Relaxed structures from a DFT study of interstitial H in amorphous In-Ga-Zn oxide (In:Ga:Zn = 4:1:1)

They can include metastable forms and reference structures, such as a clean host or a free molecule. Learned potentials proposed many of the starting structures, and made any amorphous part.

A periodic cell (Ga12HIn48O102Zn12, charge +1), relaxed in r2SCAN:
175
Lattice="13.1759 0 0 0 13.1759 0 0 0 13.1759" pbc="T T T"
In 7.936 10.309 0.002
O 1.633 6.512 0.133
In 10.661 12.546 0.128
O 2.631 1.446 0.402
O 3.961 11.244 0.418
O 6.243 8.832 0.493
O 9.126 5.794 0.628
In 7.556 7.167 0.587
O 1.006 9.342 0.566
O 11.765 1.167 0.747
O 11.845 10.922 0.699
O 5.089 0.713 0.782
O 12.051 4.846 0.947
O 1.217 12.512 0.993
O 7.976 1.25 1.142
O 12.271 7.468 1.148
O 8.901 8.835 1.095
In 10.917 9.033 1.087
O 6.545 11.45 1.131
O 0.898 3.017 1.271
Ga 0.379 10.969 1.325
O 9.204 11.835 1.379
O 4.308 3.386 1.545
O 4.209 6.33 1.505
O 3.484 8.793 1.61
In 3.261 12.885 1.591
H 4.037 7.302 1.684
In 6.034 2.185 1.941
In 5.15 10.032 1.944
Ga 2.59 2.655 1.986
In 12.183 3.01 2.169
Zn 7.423 12.743 2.197
Ga 12.352 6.059 2.432
Zn 9.048 2.069 2.526
In 8.882 5.128 2.59
O 7.212 6.451 2.634
In 1.714 8.484 2.568
O 7.484 3.415 2.82
O 10.248 3.498 2.838
In 4.35 5.021 3.051
O 0.787 6.799 3.112
O 0.865 10.452 3.102
O 3.075 1.208 3.172
O 10.981 9.617 3.199
O 4.026 11.603 3.233
O 10.656 6.352 3.308
In 9.765 11.33 3.308
O 2.51 3.921 3.446
O 6.322 0.734 3.563
O 9.467 0.581 3.696
O 12.701 4.581 3.728
O 12.45 1.725 3.765
O 5.719 8.941 3.753
O 7.828 11.53 3.95
Ga 7.041 7.594 4.024
O 8.381 8.791 4.447
Zn 2.58 10.856 4.365
O 11.435 12.044 4.356
Ga 11.142 0.673 4.497
In 1.47 5.492 4.542
In 10.291 8.038 4.469
O 5.167 3.991 4.626
Zn 10.8 4.596 4.567
In 12.551 10.334 4.634
O 3.66 6.275 4.724
O 2.437 8.944 4.739
In 4.65 13.043 4.712
In 2.678 2.374 4.949
In 7.161 3.521 4.897
O 8.833 4.894 4.854
Zn 4.248 8.159 4.994
In 7.864 0.188 5.142
O 12.242 8.333 5.285
In 6.855 10.22 5.29
In 12.888 2.74 5.604
O 6.685 6.893 5.729
O 1.134 1.17 5.783
O 4.257 1.53 5.943
O 1.484 3.871 5.943
O 3.086 11.861 5.963
O 6.183 12.222 5.994
O 11.13 1.671 6.063
O 7.819 2.002 6.081
O 11.777 4.531 6.309
O 5.114 9.431 6.322
In 4.815 5.203 6.389
O 1.083 6.529 6.388
O 0.375 10.647 6.449
O 9.996 7.184 6.491
In 1.454 8.649 6.617
O 9.238 12.681 6.564
In 8.341 5.746 6.746
In 12.178 6.864 6.778
O 6.711 4.378 6.914
In 1.507 12.852 7.101
O 7.832 9.665 7.216
O 10.376 10.032 7.157
Zn 3.913 10.607 7.361
Zn 1.683 4.906 7.603
O 4.55 6.841 7.596
In 6.227 8.092 7.582
Ga 9.336 8.537 7.641
Ga 4.074 1.984 7.741
Ga 9.046 11.295 7.739
In 10.475 0.828 7.812
O 3.777 3.837 7.782
Zn 12.142 10.096 7.84
Zn 6.062 12.705 7.875
In 7.497 2.744 8.017
O 9.292 4.304 8.014
Ga 11.139 4.361 8.038
O 13.147 8.402 8.209
O 2.715 9.181 8.255
O 5.792 1.426 8.373
O 7.986 7.103 8.412
O 12.533 0.779 8.472
O 2.779 0.91 8.466
O 11.872 5.951 8.603
O 4.62 11.702 8.803
O 1.227 11.819 8.868
O 7.589 11.837 8.931
O 10.312 12.133 8.998
O 8.97 1.553 9.098
O 1.267 3.698 9.129
O 2.039 6.186 9.174
O 11.342 3.145 9.385
In 3.688 7.515 9.39
O 9.925 8.455 9.424
O 5.558 8.753 9.501
In 1.241 9.854 9.726
Zn 6.075 10.694 9.67
In 0.134 6.76 9.83
In 0.077 2.262 9.853
O 12.308 10.472 9.918
O 7.325 3.589 9.993
In 3.088 4.252 9.957
In 12.456 12.531 9.989
In 2.88 12.664 10.069
In 9.402 3.637 10.188
Ga 8.795 7.148 10.159
Zn 5.802 1.399 10.317
In 8.891 12.892 10.387
O 4.426 5.777 10.501
O 4.671 3.001 10.662
O 9.624 5.661 10.85
In 10.62 9.72 10.882
O 0.845 0.472 11.002
O 0.834 8.3 11.077
O 2.469 10.847 11.082
O 4.39 0.349 11.264
In 6.095 4.603 11.257
O 10.928 0.249 11.393
O 7.26 0.564 11.489
O 7.983 8.034 11.543
In 5.898 8.395 11.593
O 6.383 10.655 11.579
O 12.697 6.003 11.714
O 3.778 8.131 11.663
O 9.412 11.166 11.812
O 12.933 2.839 11.9
O 9.391 2.761 12.104
O 2.732 4.2 12.164
O 11.174 8.288 12.233
Zn 11.158 2.112 12.26
O 6.021 6.263 12.501
Ga 7.811 1.975 12.618
In 4.201 2.334 12.597
In 10.792 6.082 12.625
In 3.641 6.175 12.63
In 5.534 12.32 12.573
In 2.863 9.684 12.745
O 6.344 3.072 12.839
Ga 0.251 7.679 12.767
In 0.708 4.569 12.887
In 0.635 1.114 13.057

A periodic cell (Ga12HIn48O102Zn12, charge +1), relaxed in HSE06:
175
Lattice="13.1759 0 0 0 13.1759 0 0 0 13.1759" pbc="T T T"
O 1.635 6.517 0.116
In 10.679 12.533 0.139
O 2.623 1.452 0.396
O 3.96 11.241 0.422
O 6.25 8.823 0.482
O 1.042 9.356 0.545
O 9.15 5.814 0.617
In 7.57 7.168 0.566
O 11.858 10.912 0.695
O 5.081 0.709 0.783
O 11.776 1.153 0.755
O 12.069 4.881 0.944
O 1.221 12.513 0.995
O 7.961 1.26 1.144
O 8.911 8.847 1.055
In 10.916 9.037 1.082
O 6.552 11.438 1.124
O 12.308 7.52 1.157
O 0.898 3.025 1.277
Ga 0.394 10.963 1.312
O 9.222 11.85 1.387
O 4.193 6.302 1.516
O 4.311 3.361 1.573
O 3.496 8.787 1.619
In 3.255 12.886 1.587
H 4.04 7.269 1.694
In 6.044 2.181 1.947
In 5.158 10.019 1.932
Ga 2.585 2.648 1.986
In 12.207 3.052 2.196
Zn 7.429 12.735 2.193
Ga 12.363 6.096 2.424
Zn 9.052 2.077 2.529
In 8.902 5.14 2.573
O 7.268 6.483 2.619
In 1.724 8.482 2.552
O 7.496 3.419 2.817
O 10.258 3.515 2.807
In 4.319 5.003 3.068
O 0.815 6.806 3.112
O 0.864 10.431 3.088
O 3.018 1.194 3.16
O 10.968 9.623 3.195
O 4.029 11.62 3.227
O 10.658 6.378 3.295
In 9.768 11.332 3.306
O 2.503 3.901 3.466
O 6.319 0.726 3.555
O 9.468 0.597 3.709
O 12.697 4.632 3.713
O 5.737 8.949 3.746
O 12.431 1.78 3.807
Ga 7.06 7.606 4.017
O 7.848 11.535 3.965
O 11.443 12.044 4.331
Zn 2.603 10.84 4.354
Ga 11.147 0.67 4.493
In 1.448 5.475 4.545
In 10.289 8.044 4.465
O 8.392 8.802 4.453
O 5.218 4.035 4.618
Zn 10.818 4.613 4.559
In 12.554 10.333 4.612
O 3.652 6.254 4.737
O 2.451 8.939 4.746
In 4.668 13.039 4.708
O 8.85 4.906 4.848
In 2.602 2.324 4.934
In 7.191 3.544 4.889
Zn 4.26 8.145 4.983
In 7.868 0.194 5.142
O 12.223 8.345 5.279
In 6.872 10.22 5.293
In 12.858 2.698 5.692
O 6.711 6.908 5.721
O 1.1 1.128 5.814
O 4.206 1.524 5.91
O 1.446 3.84 5.937
O 3.113 11.838 5.958
O 6.187 12.225 5.984
O 11.124 1.61 6.088
O 7.788 2.007 6.072
O 11.764 4.493 6.325
O 5.142 9.415 6.317
In 4.825 5.189 6.386
O 1.068 6.526 6.377
O 0.385 10.626 6.417
O 10.005 7.194 6.492
In 1.458 8.644 6.608
O 9.203 12.673 6.582
In 8.348 5.756 6.737
In 12.184 6.891 6.776
O 6.727 4.389 6.907
In 1.579 12.819 7.091
O 7.836 9.667 7.217
O 10.372 10.04 7.185
Zn 3.936 10.574 7.362
Zn 1.688 4.867 7.605
O 4.58 6.822 7.595
In 6.238 8.083 7.579
Ga 9.34 8.54 7.646
Ga 4.078 1.985 7.713
In 10.437 0.803 7.826
O 3.772 3.832 7.767
Zn 12.154 10.11 7.822
Ga 9.03 11.289 7.755
Zn 6.067 12.701 7.877
In 7.498 2.759 8.011
O 9.284 4.326 8.017
Ga 11.123 4.396 8.056
O 13.156 8.416 8.196
O 2.709 9.161 8.254
O 2.821 0.872 8.443
O 5.792 1.436 8.36
O 7.997 7.113 8.4
O 12.453 0.831 8.552
O 11.897 5.976 8.584
O 4.627 11.685 8.796
O 1.22 11.832 8.858
O 7.58 11.832 8.947
O 10.286 12.136 9.012
O 8.958 1.569 9.097
O 1.291 3.648 9.139
O 2.036 6.17 9.172
O 11.332 3.234 9.442
In 3.695 7.486 9.37
O 9.907 8.471 9.438
O 5.553 8.727 9.501
In 1.241 9.864 9.716
Zn 6.07 10.679 9.68
In 0.145 6.769 9.824
In 0.03 2.295 9.894
O 12.31 10.499 9.921
O 7.312 3.622 9.983
In 3.077 4.242 9.979
In 12.45 12.55 10.007
In 2.89 12.655 10.059
In 9.381 3.651 10.197
Ga 8.79 7.152 10.155
Zn 5.785 1.394 10.309
In 8.884 12.886 10.398
O 4.409 5.766 10.506
O 4.651 2.993 10.683
O 9.629 5.673 10.841
In 10.638 9.722 10.881
O 0.819 0.484 11.014
O 0.812 8.315 11.058
O 2.475 10.844 11.063
O 4.391 0.327 11.262
In 6.074 4.593 11.261
O 10.904 0.232 11.419
O 7.262 0.566 11.482
O 7.951 8.005 11.535
In 5.887 8.376 11.594
O 6.365 10.65 11.59
O 12.704 6.017 11.706
O 3.778 8.125 11.67
O 9.41 11.142 11.809
O 12.92 2.846 11.93
O 9.373 2.756 12.097
O 2.724 4.215 12.174
O 11.171 8.289 12.233
Zn 11.139 2.101 12.29
O 6.009 6.248 12.502
Ga 7.801 1.97 12.618
In 4.206 2.318 12.611
In 10.798 6.093 12.598
In 3.636 6.175 12.635
In 5.525 12.312 12.581
In 2.881 9.691 12.73
O 6.329 3.06 12.831
Ga 0.261 7.687 12.757
In 0.705 4.58 12.893
In 0.629 1.117 13.063
In 7.928 10.304 13.159

A periodic cell (Ga12HIn48O102Zn12, charge +1), relaxed in r2SCAN:
175
Lattice="13.1759 0 0 0 13.1759 0 0 0 13.1759" pbc="T T T"
O 1.526 6.639 0.14
In 7.968 10.34 0.052
In 10.711 12.533 0.152
O 4.033 11.369 0.324
O 2.644 1.489 0.391
O 6.258 8.858 0.54
O 0.899 9.312 0.476
In 7.538 7.165 0.611
O 9.093 5.776 0.692
O 5.114 0.754 0.774
O 11.796 1.171 0.756
O 11.877 10.959 0.837
O 1.283 12.453 0.898
O 12.028 4.781 0.986
O 8.945 8.809 1.042
O 12.096 7.341 1.112
In 10.957 9.071 1.131
O 6.571 11.481 1.146
O 7.984 1.264 1.181
O 0.888 3.031 1.266
Ga 0.457 10.916 1.412
O 9.227 11.853 1.407
O 4.342 3.421 1.526
O 3.809 6.475 1.627
In 3.284 12.92 1.575
O 3.239 9.314 1.692
In 2.077 7.699 1.932
In 5.145 10.067 1.933
In 6.032 2.183 1.972
Ga 2.589 2.725 1.951
In 12.173 2.944 2.171
Zn 7.434 12.745 2.245
Ga 12.303 6.014 2.465
Zn 9.044 2.066 2.573
In 8.839 5.117 2.645
O 7.091 6.396 2.661
O 7.46 3.413 2.87
O 10.251 3.483 2.89
In 4.42 5.127 2.983
O 0.71 6.805 3.128
O 3.056 1.31 3.164
O 10.973 9.612 3.238
O 0.867 10.714 3.194
O 4.072 11.667 3.203
In 9.819 11.37 3.335
O 2.527 4.068 3.352
O 10.645 6.305 3.396
O 6.327 0.737 3.604
O 9.493 0.588 3.739
O 12.517 1.617 3.748
O 12.709 4.488 3.79
O 5.706 8.962 3.755
Ga 6.979 7.577 4.039
O 7.872 11.525 3.985
Zn 2.603 10.712 4.149
In 10.288 8.046 4.507
O 8.352 8.73 4.457
O 11.433 12.029 4.48
Ga 11.159 0.661 4.561
O 5.048 3.92 4.607
Zn 10.748 4.582 4.615
In 1.504 5.545 4.553
In 12.622 10.314 4.622
H 0.946 0.677 4.754
O 3.707 6.281 4.765
In 4.645 12.976 4.765
In 3.067 2.656 4.852
In 7.091 3.49 4.93
O 8.776 4.874 4.877
O 2.464 8.943 4.897
Zn 4.238 8.207 4.999
In 7.875 0.185 5.175
O 12.226 8.35 5.331
In 6.889 10.205 5.307
In 12.931 2.86 5.456
O 1.19 1.052 5.618
O 6.633 6.864 5.749
O 1.577 3.797 5.891
O 3.121 11.784 5.898
O 4.284 1.486 5.973
O 6.217 12.216 6.028
O 11.226 1.737 6.069
O 7.823 2.005 6.11
O 11.78 4.568 6.323
O 5.169 9.431 6.348
In 4.832 5.29 6.406
O 1.09 6.465 6.424
O 9.978 7.191 6.524
O 0.371 10.722 6.486
O 9.279 12.727 6.595
In 1.489 8.63 6.662
In 8.319 5.758 6.758
In 12.182 6.864 6.789
O 6.682 4.371 6.905
In 1.56 12.691 7.037
O 7.843 9.666 7.248
O 10.371 10.038 7.221
Zn 3.943 10.595 7.346
Zn 1.755 4.861 7.583
In 6.232 8.116 7.64
O 4.569 6.864 7.684
Ga 9.335 8.542 7.689
In 10.505 0.889 7.824
Ga 4.053 1.999 7.752
O 3.768 3.861 7.753
Zn 12.167 10.12 7.813
Ga 9.075 11.33 7.765
Zn 6.071 12.738 7.9
In 7.504 2.766 8.04
O 9.279 4.315 8.026
Ga 11.132 4.373 8.043
O 13.154 8.397 8.174
O 2.74 9.2 8.301
O 2.742 0.89 8.384
O 5.78 1.464 8.393
O 7.976 7.09 8.443
O 12.545 0.812 8.47
O 11.828 5.974 8.622
O 4.628 11.718 8.798
O 1.235 11.838 8.88
O 7.612 11.871 8.947
O 10.337 12.175 9.021
O 8.981 1.585 9.119
O 1.292 3.713 9.131
O 2.073 6.189 9.178
O 11.342 3.159 9.389
In 3.685 7.564 9.459
O 9.871 8.469 9.492
O 5.557 8.796 9.555
In 1.25 9.87 9.723
Zn 6.093 10.728 9.683
In 0.093 2.281 9.847
In 0.149 6.716 9.806
O 12.327 10.492 9.89
O 7.319 3.621 10.021
In 3.083 4.336 10.006
In 12.489 12.551 9.97
In 2.897 12.704 10.053
In 9.409 3.658 10.217
Ga 8.772 7.126 10.199
Zn 5.834 1.484 10.334
In 8.922 12.916 10.409
O 4.455 5.843 10.553
O 4.654 3.07 10.696
O 9.635 5.668 10.918
In 10.655 9.767 10.868
O 0.879 0.5 10.98
O 0.851 8.272 10.991
O 2.463 10.896 11.059
O 4.425 0.401 11.235
In 6.104 4.647 11.31
O 10.967 0.245 11.416
O 7.287 0.588 11.508
O 7.894 7.919 11.591
O 6.45 10.678 11.591
O 12.666 6.004 11.714
In 5.862 8.475 11.653
O 3.757 8.199 11.761
O 9.446 11.177 11.84
O 12.948 2.84 11.895
O 9.418 2.761 12.123
O 2.682 4.32 12.187
O 11.319 8.388 12.23
Zn 11.184 2.107 12.26
In 5.607 12.381 12.549
In 4.242 2.341 12.611
Ga 7.841 1.988 12.656
In 10.793 6.077 12.725
In 3.677 6.219 12.709
O 5.934 6.216 12.671
Ga 0.09 7.795 12.66
O 6.378 3.084 12.841
In 2.81 9.842 12.775
In 0.666 4.59 12.893
In 0.663 1.092 13.043

A periodic cell (Ga12HIn48O102Zn12, charge +1), relaxed in HSE06:
175
Lattice="13.1759 0 0 0 13.1759 0 0 0 13.1759" pbc="T T T"
In 7.962 10.338 0.035
O 1.526 6.669 0.133
In 10.721 12.528 0.166
O 4.02 11.364 0.334
O 2.644 1.492 0.383
O 0.915 9.349 0.446
O 6.263 8.847 0.527
In 7.544 7.161 0.587
O 9.12 5.8 0.683
O 5.114 0.738 0.783
O 11.802 1.17 0.763
O 11.879 10.96 0.845
O 1.276 12.474 0.921
O 12.05 4.807 0.993
O 8.955 8.818 0.993
O 12.104 7.371 1.114
In 10.954 9.081 1.128
O 6.573 11.462 1.14
O 7.969 1.274 1.187
O 0.888 3.034 1.263
Ga 0.463 10.923 1.408
O 9.239 11.864 1.415
O 4.346 3.39 1.548
O 3.797 6.424 1.627
In 3.275 12.916 1.581
O 3.264 9.27 1.66
Ga 2.584 2.712 1.947
In 2.097 7.674 1.92
In 5.147 10.05 1.924
In 6.035 2.167 1.988
In 12.188 2.967 2.183
Zn 7.435 12.734 2.24
Ga 12.31 6.038 2.462
Zn 9.039 2.075 2.583
In 8.853 5.124 2.628
O 7.16 6.433 2.644
O 7.457 3.419 2.87
O 10.255 3.498 2.861
In 4.383 5.095 2.998
O 0.738 6.789 3.119
O 3.024 1.303 3.158
O 10.958 9.616 3.233
O 0.864 10.696 3.191
O 4.063 11.666 3.199
In 9.815 11.367 3.335
O 2.515 4.049 3.363
O 10.655 6.321 3.394
O 6.321 0.719 3.599
O 5.722 8.967 3.749
O 9.486 0.605 3.756
O 12.498 1.643 3.765
O 12.705 4.5 3.796
Ga 7.001 7.591 4.03
O 7.886 11.528 4.001
Zn 2.6 10.703 4.156
In 10.29 8.051 4.503
O 8.366 8.744 4.464
O 11.426 12.028 4.46
Ga 11.153 0.658 4.564
O 5.055 3.913 4.606
Zn 10.755 4.6 4.606
In 1.489 5.527 4.557
In 12.617 10.32 4.612
H 0.907 0.66 4.78
In 3.048 2.637 4.845
O 3.708 6.256 4.772
In 4.658 12.956 4.762
In 7.101 3.51 4.924
O 8.781 4.881 4.868
O 2.494 8.943 4.93
Zn 4.259 8.187 5.005
In 7.873 0.19 5.177
O 12.214 8.364 5.323
In 6.908 10.204 5.314
In 12.91 2.851 5.48
O 1.157 1.023 5.642
O 6.654 6.874 5.736
O 1.559 3.774 5.882
O 3.144 11.767 5.899
O 4.251 1.462 5.953
O 6.223 12.215 6.021
O 11.237 1.7 6.089
O 7.786 2.01 6.102
O 11.769 4.551 6.333
O 5.203 9.418 6.349
In 4.834 5.271 6.404
O 1.082 6.459 6.413
O 9.988 7.202 6.523
O 0.381 10.722 6.461
O 9.259 12.728 6.606
In 8.326 5.769 6.744
In 1.494 8.627 6.663
In 12.191 6.884 6.782
O 6.693 4.383 6.892
In 1.608 12.669 7.027
O 7.853 9.669 7.249
O 10.373 10.048 7.25
Zn 3.965 10.566 7.346
Zn 1.759 4.827 7.588
In 6.247 8.105 7.638
Ga 4.059 1.992 7.734
O 3.767 3.847 7.723
O 4.592 6.851 7.672
Ga 9.343 8.548 7.694
In 10.482 0.876 7.83
Zn 12.181 10.137 7.802
Ga 9.07 11.332 7.778
Zn 6.075 12.735 7.902
In 7.505 2.782 8.034
O 9.272 4.339 8.024
Ga 11.118 4.405 8.055
O 13.162 8.411 8.157
O 2.736 9.181 8.308
O 2.779 0.855 8.371
O 5.784 1.474 8.388
O 7.991 7.098 8.43
O 12.478 0.857 8.548
O 11.858 5.996 8.604
O 4.638 11.703 8.792
O 1.23 11.851 8.869
O 7.611 11.87 8.956
O 10.318 12.186 9.031
O 8.976 1.603 9.109
O 1.325 3.66 9.136
O 2.064 6.173 9.181
O 11.331 3.24 9.435
In 3.694 7.534 9.435
O 9.854 8.488 9.506
O 5.557 8.775 9.548
In 1.256 9.887 9.719
Zn 6.096 10.715 9.684
In 0.155 6.732 9.806
In 0.05 2.316 9.882
O 12.331 10.519 9.895
O 7.31 3.653 10.009
In 3.062 4.33 10.04
In 12.488 12.569 9.991
In 2.904 12.698 10.044
In 9.391 3.68 10.226
Ga 8.77 7.131 10.193
Zn 5.822 1.48 10.33
In 8.918 12.919 10.414
O 4.444 5.828 10.546
O 4.626 3.06 10.724
O 9.646 5.686 10.915
In 10.669 9.774 10.865
O 0.856 0.512 10.995
O 0.835 8.292 10.972
O 2.47 10.9 11.05
O 4.431 0.378 11.235
In 6.08 4.632 11.31
O 10.947 0.23 11.443
O 7.292 0.585 11.504
O 7.86 7.889 11.575
In 5.854 8.47 11.648
O 6.433 10.673 11.598
O 12.673 6.021 11.713
O 3.763 8.192 11.757
O 9.443 11.16 11.837
O 12.934 2.851 11.917
O 9.401 2.755 12.111
O 2.655 4.364 12.19
O 11.334 8.405 12.228
Zn 11.168 2.099 12.279
In 4.264 2.301 12.627
In 5.591 12.363 12.559
Ga 7.834 1.98 12.657
In 10.808 6.103 12.715
In 3.681 6.224 12.708
O 5.926 6.194 12.668
Ga 0.098 7.823 12.656
O 6.365 3.066 12.825
In 2.821 9.837 12.761
In 0.659 4.608 12.898
In 0.661 1.102 13.049

A periodic cell (Ga12HIn48O102Zn12, charge +1), relaxed in r2SCAN:
175
Lattice="13.1759 0 0 0 13.1759 0 0 0 13.1759" pbc="T T T"
O 5.795 5.72 0.001
In 8.021 10.434 0.05
In 10.732 12.559 0.147
O 1.499 6.669 0.168
O 4.069 11.367 0.272
O 2.681 1.497 0.38
O 6.29 8.802 0.462
O 0.897 9.327 0.462
H 5.745 4.983 0.63
O 9.096 5.738 0.634
In 7.542 7.119 0.575
O 9.016 8.729 0.61
O 5.149 0.76 0.769
O 11.825 1.165 0.767
O 11.891 10.982 0.816
O 1.322 12.444 0.845
O 12.04 4.784 0.962
O 12.068 7.335 1.078
In 10.981 9.09 1.075
O 6.572 11.465 1.131
O 8.009 1.225 1.178
O 0.92 3.028 1.27
Ga 0.466 10.937 1.386
O 9.244 11.8 1.379
O 4.36 3.447 1.534
In 3.313 12.902 1.548
O 3.276 9.286 1.602
O 3.702 6.438 1.705
In 5.15 10.055 1.905
In 6.037 2.188 1.996
Ga 2.623 2.701 1.966
In 2.037 7.76 1.979
In 12.212 2.975 2.194
Zn 7.413 12.747 2.247
Ga 12.293 6.04 2.459
Zn 9.075 2.058 2.556
In 8.885 5.117 2.62
O 7.203 6.456 2.623
O 7.502 3.409 2.833
O 10.266 3.486 2.863
O 3.121 1.244 3.128
In 4.294 5.099 3.087
O 0.685 6.848 3.157
O 10.935 9.597 3.171
O 0.895 10.68 3.151
O 4.107 11.653 3.181
In 9.805 11.367 3.337
O 2.494 3.934 3.449
O 10.622 6.338 3.37
O 6.346 0.751 3.598
O 9.505 0.552 3.706
O 5.696 8.946 3.712
O 12.478 1.697 3.787
O 12.685 4.563 3.75
Ga 6.992 7.591 4.02
O 7.847 11.534 3.951
Zn 2.608 10.781 4.173
O 8.347 8.787 4.407
Ga 11.183 0.64 4.526
In 10.263 8.056 4.504
O 11.433 12.001 4.46
O 5.178 4.048 4.607
Zn 10.794 4.565 4.605
In 1.423 5.503 4.562
In 12.648 10.313 4.576
In 4.65 13.036 4.726
O 3.623 6.286 4.822
In 2.672 2.365 4.92
In 7.139 3.502 4.91
O 8.821 4.87 4.864
Zn 4.215 8.201 4.948
O 2.463 8.983 4.853
In 7.894 0.187 5.168
O 12.175 8.395 5.328
In 6.865 10.226 5.289
In 12.894 2.732 5.636
O 6.654 6.888 5.721
O 1.146 1.162 5.772
O 4.28 1.573 5.924
O 1.488 3.856 5.944
O 3.128 11.844 5.876
O 6.209 12.24 6.003
O 11.12 1.685 6.06
O 7.851 2.006 6.101
O 11.78 4.543 6.34
O 5.145 9.433 6.306
In 4.828 5.254 6.398
O 1.062 6.511 6.422
O 0.384 10.701 6.45
O 9.966 7.22 6.548
In 1.508 8.644 6.633
O 9.273 12.657 6.574
In 8.336 5.752 6.724
In 12.173 6.908 6.787
O 6.709 4.38 6.913
In 1.549 12.785 7.01
O 7.821 9.667 7.234
Zn 3.941 10.636 7.306
O 10.357 9.978 7.4
Zn 1.76 4.878 7.596
In 6.222 8.118 7.588
Ga 4.074 2.041 7.721
O 4.636 6.805 7.742
In 10.481 0.847 7.815
O 3.774 3.895 7.804
Ga 9.273 8.511 7.778
Zn 12.198 10.141 7.771
Ga 9.058 11.307 7.788
Zn 6.069 12.794 7.863
In 7.541 2.796 8.03
O 9.291 4.338 8.04
Ga 11.139 4.418 8.067
O 0.007 8.423 8.184
O 2.773 9.207 8.264
O 2.789 0.944 8.413
O 5.806 1.509 8.374
O 7.959 7.057 8.4
O 12.52 0.858 8.484
O 11.822 6.038 8.625
O 4.637 11.757 8.759
O 1.248 11.868 8.834
O 7.614 11.917 8.932
O 10.338 12.186 9.022
O 8.997 1.601 9.122
O 1.284 3.796 9.194
O 2.142 6.209 9.176
O 11.376 3.224 9.423
In 3.719 7.591 9.458
O 5.563 8.868 9.504
Zn 6.117 10.785 9.609
O 9.516 8.557 9.688
In 1.269 9.887 9.671
In 0.112 2.311 9.848
In 0.202 6.715 9.787
O 12.351 10.515 9.872
O 7.357 3.65 10.031
In 3.128 4.376 10.017
In 12.515 12.577 9.96
In 2.912 12.737 10.028
In 9.445 3.644 10.233
Ga 8.639 6.984 10.189
Zn 5.852 1.541 10.315
In 8.943 12.943 10.413
O 4.699 3.136 10.708
O 4.502 5.918 10.703
In 10.685 9.792 10.836
O 9.715 5.675 10.889
O 0.909 0.516 10.968
O 0.949 8.274 10.963
O 2.502 10.905 11.005
O 4.453 0.438 11.215
In 6.171 4.739 11.283
O 10.994 0.269 11.41
O 7.286 7.073 11.446
O 7.293 0.592 11.504
O 6.521 10.701 11.545
In 5.831 8.635 11.589
O 12.704 6.016 11.687
O 3.785 8.214 11.789
O 9.476 11.218 11.812
O 12.964 2.837 11.904
O 9.432 2.746 12.136
O 2.667 4.34 12.185
O 11.43 8.433 12.168
Zn 11.205 2.118 12.283
In 5.63 12.414 12.518
In 4.274 2.362 12.602
Ga 0.114 7.819 12.612
Ga 7.853 1.981 12.671
In 10.831 6.077 12.713
In 2.788 9.869 12.74
O 6.405 3.089 12.836
In 3.571 6.242 12.763
In 0.661 4.586 12.888
In 0.693 1.107 13.037
